Relaxed point defects in ZrNbAs4Cs3 (P212121)

Each is one defect in a periodic cell, named by the atoms that it adds and removes. Nearby atoms may have rearranged, and its site needn't be the most stable one. Unless it was free, the lattice is the bulk crystal's, which may come from another functional.

One Zr vacancy (As32Cs24Nb8Zr7), relaxed in r2SCAN:
71
Lattice="8.2478 13.0145 0 0 -26.029 0 -16.4957 -13.0145 -13.3406" pbc="T T T"
Cs -11.23 -29.621 -12.552
Cs -11.372 -16.079 -12.65
Cs -12.747 -33.452 -11.882
Cs -12.666 -25.26 -11.9
Cs -12.999 -20.677 -11.852
Cs -12.663 -11.67 -11.828
As -7.396 -22.62 -11.742
As -8.988 -6.873 -11.706
As -9.157 -26.707 -11.609
As -9.468 -18.981 -11.427
As -9.374 -13.162 -11.394
As -7.764 -11.318 -10.846
As -6.091 -15.895 -10.59
As -6.118 -3.493 -10.561
Zr -8.596 -24.477 -10.349
Nb -8.668 -21.048 -10.31
Nb -8.75 -8.802 -10.115
Zr -7.874 -5.356 -9.9
Nb -7.875 -27.899 -9.83
Zr -7.859 -17.659 -9.795
Nb -7.811 -14.221 -9.795
As -10.372 -22.699 -9.531
As -10.886 -9.234 -9.27
As -9.279 -29.539 -8.646
As -7.231 -25.835 -8.573
As -7.277 -19.917 -8.578
As -6.995 -12.186 -8.631
As -7.322 -7.488 -8.513
As -9.054 -15.832 -8.368
Cs -3.629 -5.388 -8.191
Cs -3.636 -14.096 -8.114
Cs -3.677 -0.77 -8.121
Cs -3.737 -18.783 -8.013
Cs -5.397 -22.869 -7.25
Cs -4.857 -9.722 -7.131
Cs -0.949 3.311 -6.084
Cs -0.956 -9.635 -6.04
Cs 0.395 -18.407 -5.386
Cs 0.286 -5.158 -5.397
Cs 0.609 -0.735 -5.313
As -4.897 -16.328 -5.15
Cs 0.483 -14.002 -5.187
As -4.868 -3.26 -5.244
As -3.107 -6.933 -4.851
As -3.03 -12.366 -4.752
As -3.016 -25.356 -4.683
As -2.954 -19.98 -4.673
As 1.918 3.074 -3.764
As 1.873 -9.872 -3.741
Nb -3.784 -4.858 -3.699
Zr -3.672 -27.631 -3.629
Nb -3.724 -17.894 -3.618
Zr -3.672 -14.617 -3.617
Nb 3.705 -11.379 -2.959
Zr 3.691 -8.126 -2.955
Nb 3.795 1.649 -2.958
Zr 3.638 4.919 -3.026
As -1.897 -16.386 -2.841
As -1.939 -3.426 -2.825
As 2.99 -18.845 -1.939
As 2.956 -13.471 -1.914
Cs -0.567 -7.236 -1.881
As 3.077 -5.867 -1.847
As 3.151 -0.401 -1.761
As 4.958 3.285 -1.502
Cs -0.372 -24.873 -1.445
Cs -0.564 -20.416 -1.404
Cs -0.394 -11.874 -1.384
As 4.829 -9.852 -1.364
Cs 1.011 -3.117 -0.705
Cs 0.943 -16.161 -0.641
